Relaxed structures: Fm-3m SrF2(111) on Pnma LaAsTe(100)

6 cells of SrF2(111) on 2 of LaAsTe(100), with [10-1] along [010]; the film is strained by +2.5% and −2.3% in the plane and +0.1% along its normal. The learned potential PET-MAD placed the film on the substrate, for up to three pairs of terminations. DFT then relaxed up to 6 Å on each side of the interface, with the rest of the substrate held and the rest of the film rigid, and the same atoms of each slab alone.

The interface (24 As, 72 F, 24 La, 36 Sr and 24 Te atoms), relaxed in r2SCAN+rVV10:
180
Lattice="4.1834 0 0 0 20.7203 0 0 0 57.6" pbc="T T F"
La 1.04 6.822 6.931
La 1.04 17.182 6.931
Te 3.129 8.959 7.73
Te 3.129 19.319 7.73
As 3.128 4.862 8.029
As 3.128 15.223 8.029
Te 1.052 1.614 9.435
Te 1.052 11.975 9.435
As 1.041 5.607 9.457
As 1.041 15.967 9.457
La 1.034 8.918 10.428
La 1.034 19.278 10.428
La 3.142 3.507 10.841
La 3.142 13.867 10.841
Te 3.133 6.813 11.824
Te 3.133 17.174 11.824
As 3.122 0.432 11.929
As 3.122 10.793 11.929
Te 1.046 3.619 13.328
As 1.046 9.961 13.297
Te 1.046 13.979 13.328
As 1.046 20.321 13.297
La 1.046 6.795 14.363
La 1.046 17.155 14.363
La 3.138 1.615 14.784
La 3.138 11.975 14.784
Te 3.138 8.799 15.819
Te 3.138 19.159 15.819
As 3.138 4.78 15.85
As 3.138 15.141 15.85
As 1.046 5.58 17.246
As 1.046 15.94 17.246
Te 1.046 1.561 17.277
Te 1.046 11.921 17.277
La 1.046 8.745 18.312
La 1.046 19.106 18.312
La 3.138 3.565 18.733
La 3.138 13.925 18.733
As 3.138 0.4 19.799
Te 3.138 6.741 19.768
As 3.138 10.76 19.799
Te 3.138 17.102 19.768
Te 1.046 3.619 21.226
As 1.046 9.961 21.195
Te 1.046 13.979 21.226
As 1.046 20.321 21.195
La 1.046 6.795 22.261
La 1.046 17.155 22.261
La 3.138 1.615 22.682
La 3.138 11.975 22.682
As 3.138 4.78 23.748
Te 3.138 8.799 23.717
As 3.138 15.141 23.748
Te 3.138 19.159 23.717
As 1.03 5.603 25.16
As 1.06 15.963 25.16
Te 1.055 1.593 25.31
Te 1.035 11.954 25.309
La 1.06 8.629 26.188
La 1.03 18.989 26.189
La 3.105 3.763 26.667
La 3.167 14.123 26.668
As 3.041 0.438 27.454
As 3.232 10.798 27.453
Te 3.139 6.786 27.646
Te 3.135 17.146 27.648
As 1.037 10.027 28.962
As 1.052 20.387 28.964
Te 0.912 3.856 29.365
Te 1.176 14.214 29.367
La 3.02 1.628 30.138
La 3.251 11.986 30.138
F 3.938 0.153 32.068
F 2.324 10.514 32.067
F 2.334 2.982 32.332
F 0.059 6.718 32.328
F 3.927 13.342 32.331
F 2.015 17.079 32.327
Sr 2.158 5.55 32.781
Sr 4.1 15.912 32.781
Sr 0.06 9.014 32.917
Sr 2.014 19.375 32.915
Sr 0.188 2.153 33.343
Sr 1.889 12.514 33.341
F 2.147 8.014 33.744
F 4.11 18.374 33.744
F 0.096 4.451 33.868
F 1.979 14.812 33.867
F 2.143 0.9 34.012
F 4.117 11.26 34.012
F 2.123 5.565 35.422
F 4.134 15.925 35.421
F 0.024 8.96 35.486
F 2.05 19.32 35.486
F 0.015 2.102 35.687
F 2.06 12.462 35.686
Sr 2.103 7.858 36.293
Sr 4.154 18.218 36.292
Sr 2.1 0.919 36.444
Sr 0.009 4.465 36.361
Sr 4.158 11.28 36.444
Sr 2.065 14.826 36.361
F 2.083 3.283 37.206
F 4.175 6.736 37.206
F 2.083 10.19 37.206
F 4.175 13.643 37.206
F 2.083 17.096 37.206
F 4.175 20.55 37.206
F 2.083 0.936 38.869
F 4.175 4.389 38.869
F 2.083 7.843 38.869
F 4.175 11.296 38.869
F 2.083 14.749 38.869
F 4.175 18.203 38.869
Sr 2.083 3.26 39.707
Sr 4.175 6.713 39.707
Sr 2.083 10.167 39.707
Sr 4.175 13.62 39.707
Sr 2.083 17.073 39.707
Sr 4.175 20.527 39.707
F 4.175 2.132 40.544
F 2.083 5.585 40.544
F 4.175 9.038 40.544
F 2.083 12.492 40.544
F 4.175 15.945 40.544
F 2.083 19.398 40.544
F 2.083 3.238 42.208
F 4.175 6.691 42.208
F 2.083 10.145 42.208
F 4.175 13.598 42.208
F 2.083 17.052 42.208
F 4.175 20.505 42.208
Sr 4.175 2.109 43.046
Sr 2.083 5.562 43.046
Sr 4.175 9.015 43.046
Sr 2.083 12.469 43.046
Sr 4.175 15.922 43.046
Sr 2.083 19.376 43.046
F 2.083 0.981 43.883
F 4.175 4.434 43.883
F 2.083 7.887 43.883
F 4.175 11.341 43.883
F 2.083 14.794 43.883
F 4.175 18.247 43.883
F 4.175 2.087 45.546
F 2.083 5.54 45.546
F 4.175 8.994 45.546
F 2.083 12.447 45.546
F 4.175 15.9 45.546
F 2.083 19.354 45.546
Sr 2.08 0.958 46.386
Sr 4.171 4.412 46.386
Sr 2.08 7.865 46.386
Sr 4.171 11.318 46.386
Sr 2.08 14.772 46.386
Sr 4.171 18.225 46.386
F 2.084 3.283 47.228
F 4.175 6.736 47.228
F 2.084 10.189 47.228
F 4.175 13.643 47.228
F 2.084 17.096 47.228
F 4.175 20.549 47.228
F 2.086 0.924 48.862
F 4.178 4.377 48.862
F 2.086 7.831 48.862
F 4.178 11.284 48.862
F 2.086 14.737 48.862
F 4.178 18.191 48.862
Sr 2.085 3.248 49.704
Sr 4.177 6.701 49.704
Sr 2.085 10.155 49.704
Sr 4.177 13.608 49.704
Sr 2.085 17.061 49.704
Sr 4.177 20.515 49.704
F 4.179 2.106 50.522
F 2.087 5.559 50.522
F 4.179 9.013 50.522
F 2.087 12.466 50.522
F 4.179 15.92 50.522
F 2.087 19.373 50.522

The strained slab of Fm-3m SrF2(111) alone (72 F and 36 Sr atoms), relaxed in r2SCAN+rVV10:
108
Lattice="4.1834 0 0 0 20.7203 0 0 0 32" pbc="T T F"
F 2.083 3.28 6.855
F 4.174 6.734 6.854
F 2.082 10.187 6.853
F 4.175 13.639 6.856
F 2.083 17.095 6.853
F 4.176 20.547 6.853
Sr 4.175 2.14 7.673
Sr 2.08 5.593 7.672
Sr 4.173 9.046 7.671
Sr 2.079 12.5 7.674
Sr 4.173 15.953 7.672
Sr 2.081 19.407 7.671
F 2.082 1.009 8.516
F 4.173 4.464 8.516
F 2.081 7.916 8.516
F 4.173 11.369 8.516
F 2.083 14.824 8.516
F 4.174 18.276 8.516
F 4.172 2.104 10.147
F 2.08 5.559 10.148
F 4.172 9.013 10.148
F 2.081 12.465 10.147
F 4.173 15.919 10.149
F 2.081 19.373 10.148
Sr 2.079 0.975 10.992
Sr 4.171 4.429 10.992
Sr 2.079 7.882 10.991
Sr 4.171 11.335 10.992
Sr 2.079 14.789 10.992
Sr 4.171 18.242 10.991
F 2.08 3.3 11.83
F 4.172 6.753 11.83
F 2.08 10.207 11.83
F 4.172 13.66 11.83
F 2.08 17.114 11.83
F 4.172 20.567 11.83
F 2.081 0.953 13.494
F 4.173 4.407 13.494
F 2.081 7.86 13.494
F 4.173 11.313 13.494
F 2.081 14.767 13.494
F 4.173 18.22 13.494
Sr 2.08 3.277 14.332
Sr 4.172 6.731 14.332
Sr 2.08 10.184 14.332
Sr 4.172 13.637 14.332
Sr 2.08 17.091 14.332
Sr 4.172 20.544 14.332
F 4.172 2.149 15.169
F 2.08 5.602 15.169
F 4.172 9.056 15.169
F 2.08 12.509 15.169
F 4.172 15.963 15.169
F 2.08 19.416 15.169
F 2.081 3.255 16.833
F 4.173 6.709 16.833
F 2.081 10.162 16.833
F 4.173 13.616 16.833
F 2.081 17.069 16.833
F 4.173 20.522 16.833
Sr 4.172 2.126 17.671
Sr 2.08 5.58 17.671
Sr 4.172 9.033 17.671
Sr 2.08 12.486 17.671
Sr 4.172 15.94 17.671
Sr 2.08 19.393 17.671
F 2.08 0.998 18.508
F 4.172 4.451 18.508
F 2.08 7.905 18.508
F 4.172 11.358 18.508
F 2.08 14.811 18.508
F 4.172 18.265 18.508
F 4.173 2.104 20.171
F 2.081 5.558 20.171
F 4.173 9.011 20.171
F 2.081 12.464 20.171
F 4.173 15.918 20.171
F 2.081 19.371 20.171
Sr 2.077 0.976 21.011
Sr 4.169 4.429 21.011
Sr 2.077 7.882 21.011
Sr 4.169 11.336 21.011
Sr 2.077 14.789 21.011
Sr 4.169 18.242 21.011
F 2.081 3.3 21.853
F 4.173 6.753 21.853
F 2.081 10.207 21.853
F 4.173 13.66 21.853
F 2.081 17.113 21.853
F 4.173 20.567 21.853
F 2.084 0.941 23.487
F 4.175 4.395 23.487
F 2.084 7.848 23.487
F 4.175 11.302 23.487
F 2.084 14.755 23.487
F 4.175 18.208 23.487
Sr 2.082 3.265 24.329
Sr 4.174 6.718 24.329
Sr 2.082 10.172 24.329
Sr 4.174 13.625 24.329
Sr 2.082 17.079 24.329
Sr 4.174 20.532 24.329
F 4.176 2.123 25.147
F 2.085 5.577 25.147
F 4.176 9.03 25.147
F 2.085 12.484 25.147
F 4.176 15.937 25.147
F 2.085 19.39 25.147
